Relaxed crystal structures

NaGeH3 (R3m), relaxed in r2SCAN:
{"group": "R3m", "cell": {"a": 4.671, "c": 13.47}, "sites": [["Na", "3a", 0, 0, 0.495], ["Ge", "3a", 0, 0, -0.0349], ["H", "9b", 0.1642, -0.1642, 0.0263]]}

NaGeH3 (P213), relaxed in r2SCAN:
{"group": "P2_13", "cell": {"a": 6.945}, "sites": [["Na", "4a", 0.0689, 0.0689, 0.0689], ["Ge", "4a", 0.3139, 0.3139, 0.3139], ["H", "12b", 0.251, 0.5199, 0.3897]]}

Na2ZnH4 (Cmcm), relaxed in r2SCAN:
{"group": "Cmcm", "cell": {"a": 5.605, "b": 9.023, "c": 7}, "sites": [["Na", "4a", 0, 0, 0], ["Na", "4c", 0, 0.6829, 0.25], ["Zn", "4c", 0, 0.3499, 0.25], ["H", "8f", 0, 0.2469, 0.061], ["H", "8g", 0.2366, 0.4583, 0.25]]}

CsNaH2 (P3121), relaxed in r2SCAN:
{"group": "P3_121", "cell": {"a": 6.739, "c": 7.857}, "sites": [["Na", "3a", 0.4281, 0, "1/3"], ["Cs", "3b", 0.3533, 0, "5/6"], ["H", "6c", 0.4371, 0.2885, 0.1953]]}

CsNaH2 (I-42d), relaxed in r2SCAN:
{"group": "I-42d", "cell": {"a": 6.817, "c": 8.196}, "sites": [["Na", "4a", 0, 0, 0], ["Cs", "4b", 0, 0, 0.5], ["H", "8d", 0.1522, 0.25, 0.125]]}

CsNaH2 (Cmcm), relaxed in r2SCAN:
{"group": "Cmcm", "cell": {"a": 4.018, "b": 13.935, "c": 6.794}, "sites": [["Cs", "4c", 0, 0.3721, 0.25], ["Na", "4c", 0, 0.102, 0.25], ["H", "4a", 0, 0, 0], ["H", "4c", 0, 0.6838, 0.25]]}

CsNaH2 (C2/c), relaxed in r2SCAN:
{"group": "C2/c", "cell": {"a": 6.742, "b": 12.945, "c": 9.076, "beta": 96.67}, "sites": [["Cs", "8f", 0.2662, 0.5859, 0.0718], ["Na", "8f", 0.2613, 0.3043, 0.1444], ["H", "8f", 0.2082, 0.3658, 0.9109], ["H", "4e", 0, 0.9021, 0.25], ["H", "4e", 0, 0.3198, 0.25]]}

CsNaH2 (Cmce), relaxed in r2SCAN:
{"group": "Cmce", "cell": {"a": 6.636, "b": 13.598, "c": 8.765}, "sites": [["Cs", "8f", 0, 0.1807, 0.0724], ["Na", "8f", 0, 0.0598, 0.648], ["H", "8e", 0.25, 0.358, 0.25], ["H", "8f", 0, 0.1041, 0.3996]]}

CsRbNa2H4 (Cmc21), relaxed in r2SCAN:
{"group": "Cmc2_1", "cell": {"a": 6.585, "b": 13.537, "c": 8.511}, "sites": [["Cs", "4a", 0, 0.9317, 0.073], ["Rb", "4a", 0, 0.5625, 0.9285], ["Na", "4a", 0, 0.8094, 0.6518], ["Na", "4a", 0, 0.6882, 0.3517], ["H", "8b", 0.2533, 0.1031, 0.2466], ["H", "4a", 0, 0.851, 0.3989], ["H", "4a", 0, 0.6429, 0.6108]]}
